Relaxed structures from a DFT study of CH3CHCHC adsorbed on Al-terminated RuAl(100)

They can include metastable forms and reference structures, such as a clean host or a free molecule. Learned potentials proposed many of the starting structures, and made any amorphous part.

A slab (Al48C4H5Ru36), relaxed in rev-vdW-DF2 with the first 48 atoms held:
93
Lattice="10.7907 0 0 -4.1503 9.9606 0 0 0 25" pbc="T T F"
Al 0 0 6
Al 4.15 0.83 6
Al 8.3 1.66 6
Al 1.66 2.49 6
Al 5.81 3.32 6
Al -0.83 4.15 6
Al 3.32 4.98 6
Al 7.471 5.81 6
Al 0.83 6.64 6
Al 4.98 7.471 6
Al -1.66 8.3 6
Al 2.49 9.131 6
Ru 2.075 0.415 7.496
Ru 6.225 1.245 7.496
Ru -0.415 2.075 7.496
Ru 3.735 2.905 7.496
Ru 7.886 3.735 7.496
Ru 1.245 4.565 7.496
Ru 5.395 5.395 7.496
Ru -1.245 6.225 7.496
Ru 2.905 7.056 7.496
Ru 7.055 7.886 7.496
Ru 0.415 8.716 7.496
Ru 4.565 9.546 7.496
Al 0 0 8.993
Al 4.15 0.83 8.993
Al 8.3 1.66 8.993
Al 1.66 2.49 8.993
Al 5.81 3.32 8.993
Al -0.83 4.15 8.993
Al 3.32 4.98 8.993
Al 7.471 5.81 8.993
Al 0.83 6.64 8.993
Al 4.98 7.471 8.993
Al -1.66 8.3 8.993
Al 2.49 9.131 8.993
Ru 2.075 0.415 10.489
Ru 6.225 1.245 10.489
Ru -0.415 2.075 10.489
Ru 3.735 2.905 10.489
Ru 7.886 3.735 10.489
Ru 1.245 4.565 10.489
Ru 5.395 5.395 10.489
Ru -1.245 6.225 10.489
Ru 2.905 7.056 10.489
Ru 7.055 7.886 10.489
Ru 0.415 8.716 10.489
Ru 4.565 9.546 10.489
Al 0.021 0.001 11.995
Al 4.134 0.829 11.998
Al 8.29 1.657 11.962
Al 1.666 2.482 11.982
Al 5.805 3.317 11.966
Al -0.826 4.161 11.964
Al 3.315 4.973 11.973
Al 7.472 5.816 11.964
Al 0.831 6.637 11.977
Al 4.978 7.474 11.964
Al -1.66 8.311 11.974
Al 2.493 9.13 11.97
Ru 6.219 1.246 13.516
Ru -0.421 2.081 13.479
Ru 3.727 2.893 13.532
Ru 7.883 3.747 13.518
Ru 5.396 5.398 13.507
Ru -1.244 6.221 13.526
Ru 2.91 7.046 13.529
Ru 7.057 7.896 13.515
Ru 0.415 8.726 13.533
Ru 4.573 9.548 13.529
Ru 2.09 0.417 13.591
Ru 1.243 4.557 13.552
Al 8.295 1.668 14.772
Al 5.803 3.319 14.774
Al -0.832 4.126 14.79
Al 3.334 4.957 14.794
Al 7.463 5.83 14.786
Al 0.829 6.659 14.791
Al 4.991 7.469 14.788
Al -1.662 8.292 14.799
Al 2.493 9.135 14.778
Al 10.698 0.007 14.927
Al 1.645 2.476 14.858
Al 4.219 0.856 14.999
C 1.569 0.459 15.798
C 2.297 0.737 16.933
C 3.786 0.844 16.976
H 0.023 9.833 17.353
H 4.007 2.947 17.516
H 1.745 0.847 17.887
C 4.302 1.952 17.894
H 5.403 1.938 17.958
H 3.913 1.868 18.925

A slab (Al48C4H5Ru36), relaxed in rev-vdW-DF2 with the first 48 atoms held:
93
Lattice="10.7907 0 0 -4.1503 9.9606 0 0 0 25" pbc="T T F"
Al 0 0 6
Al 4.15 0.83 6
Al 8.3 1.66 6
Al 1.66 2.49 6
Al 5.81 3.32 6
Al -0.83 4.15 6
Al 3.32 4.98 6
Al 7.471 5.81 6
Al 0.83 6.64 6
Al 4.98 7.471 6
Al -1.66 8.3 6
Al 2.49 9.131 6
Ru 2.075 0.415 7.496
Ru 6.225 1.245 7.496
Ru -0.415 2.075 7.496
Ru 3.735 2.905 7.496
Ru 7.886 3.735 7.496
Ru 1.245 4.565 7.496
Ru 5.395 5.395 7.496
Ru -1.245 6.225 7.496
Ru 2.905 7.056 7.496
Ru 7.055 7.886 7.496
Ru 0.415 8.716 7.496
Ru 4.565 9.546 7.496
Al 0 0 8.993
Al 4.15 0.83 8.993
Al 8.3 1.66 8.993
Al 1.66 2.49 8.993
Al 5.81 3.32 8.993
Al -0.83 4.15 8.993
Al 3.32 4.98 8.993
Al 7.471 5.81 8.993
Al 0.83 6.64 8.993
Al 4.98 7.471 8.993
Al -1.66 8.3 8.993
Al 2.49 9.131 8.993
Ru 2.075 0.415 10.489
Ru 6.225 1.245 10.489
Ru -0.415 2.075 10.489
Ru 3.735 2.905 10.489
Ru 7.886 3.735 10.489
Ru 1.245 4.565 10.489
Ru 5.395 5.395 10.489
Ru -1.245 6.225 10.489
Ru 2.905 7.056 10.489
Ru 7.055 7.886 10.489
Ru 0.415 8.716 10.489
Ru 4.565 9.546 10.489
Al 4.137 0.826 11.954
Al 8.317 1.655 11.989
Al 1.651 2.491 11.965
Al 5.805 3.346 11.962
Al -0.836 4.143 11.97
Al 3.319 4.992 11.972
Al 7.472 5.795 11.97
Al 0.844 6.648 11.975
Al 4.974 7.48 11.993
Al -1.653 8.298 11.968
Al 2.494 9.116 11.991
Al 6.628 9.959 11.972
Ru 6.211 1.26 13.424
Ru 2.089 0.417 13.501
Ru 3.724 2.908 13.527
Ru 1.242 4.562 13.512
Ru 5.394 5.401 13.527
Ru -1.236 6.22 13.519
Ru 7.046 7.871 13.514
Ru -0.431 2.061 13.551
Ru 7.885 3.713 13.55
Ru 2.938 7.086 13.562
Ru 0.423 8.721 13.55
Ru 4.552 9.546 13.552
Al 4.174 0.841 14.777
Al 1.644 2.481 14.789
Al 5.804 3.307 14.774
Al -0.826 4.145 14.796
Al 3.313 4.995 14.78
Al 7.475 5.807 14.78
Al 0.855 6.638 14.782
Al -1.676 8.296 14.775
Al -4.101 9.948 14.769
Al 8.257 1.671 14.933
Al 2.432 9.166 14.942
Al 5.013 7.411 14.992
C 3.919 9.951 15.967
C 4.93 9.247 16.621
H 5.936 9.761 16.764
C 4.937 7.877 17.075
H 2.782 7.654 17.329
H 5.881 7.59 17.558
H 3.711 6.198 17.74
C 3.719 7.3 17.781
H 3.708 7.594 18.847

A slab (Al48C4H5Ru36), relaxed in rev-vdW-DF2 with the first 48 atoms held:
93
Lattice="10.7907 0 0 -4.1503 9.9606 0 0 0 25" pbc="T T F"
Al 0 0 6
Al 4.15 0.83 6
Al 8.3 1.66 6
Al 1.66 2.49 6
Al 5.81 3.32 6
Al -0.83 4.15 6
Al 3.32 4.98 6
Al 7.471 5.81 6
Al 0.83 6.64 6
Al 4.98 7.471 6
Al -1.66 8.3 6
Al 2.49 9.131 6
Ru 2.075 0.415 7.496
Ru 6.225 1.245 7.496
Ru -0.415 2.075 7.496
Ru 3.735 2.905 7.496
Ru 7.886 3.735 7.496
Ru 1.245 4.565 7.496
Ru 5.395 5.395 7.496
Ru -1.245 6.225 7.496
Ru 2.905 7.056 7.496
Ru 7.055 7.886 7.496
Ru 0.415 8.716 7.496
Ru 4.565 9.546 7.496
Al 0 0 8.993
Al 4.15 0.83 8.993
Al 8.3 1.66 8.993
Al 1.66 2.49 8.993
Al 5.81 3.32 8.993
Al -0.83 4.15 8.993
Al 3.32 4.98 8.993
Al 7.471 5.81 8.993
Al 0.83 6.64 8.993
Al 4.98 7.471 8.993
Al -1.66 8.3 8.993
Al 2.49 9.131 8.993
Ru 2.075 0.415 10.489
Ru 6.225 1.245 10.489
Ru -0.415 2.075 10.489
Ru 3.735 2.905 10.489
Ru 7.886 3.735 10.489
Ru 1.245 4.565 10.489
Ru 5.395 5.395 10.489
Ru -1.245 6.225 10.489
Ru 2.905 7.056 10.489
Ru 7.055 7.886 10.489
Ru 0.415 8.716 10.489
Ru 4.565 9.546 10.489
Al 4.154 0.816 11.99
Al 8.289 1.657 11.97
Al 1.648 2.486 11.955
Al 5.825 3.317 11.988
Al -0.838 4.151 11.965
Al 3.316 5.007 11.964
Al 7.465 5.804 11.97
Al 0.83 6.651 11.971
Al 4.982 7.455 11.971
Al -1.647 8.308 11.975
Al 2.485 9.141 11.992
Al -4.145 9.958 11.969
Ru 3.723 2.919 13.429
Ru 2.084 0.421 13.549
Ru 6.21 1.248 13.543
Ru -0.401 2.078 13.5
Ru 7.871 3.722 13.548
Ru 1.234 4.569 13.526
Ru -1.248 6.223 13.513
Ru 2.904 7.064 13.532
Ru 7.066 7.88 13.52
Ru 4.556 9.53 13.521
Ru 5.395 5.371 13.554
Ru 0.443 8.743 13.556
Al 8.345 1.649 14.763
Al 1.685 2.502 14.777
Al -0.846 4.14 14.79
Al 3.315 4.966 14.776
Al 7.475 5.805 14.797
Al 0.824 6.655 14.781
Al 4.987 7.464 14.782
Al -1.636 8.299 14.786
Al 6.627 9.957 14.774
Al 4.095 0.86 14.946
Al 5.771 3.322 14.937
Al 2.513 9.09 14.976
C 5.599 1.628 15.953
C 6.585 0.919 16.654
H 7.589 1.42 16.829
C 2.419 9.521 17.092
H 1.414 9.134 17.307
H 4.505 9.383 17.669
H 3.591 7.883 17.913
C 3.524 8.981 17.972
H 3.372 9.241 19.035
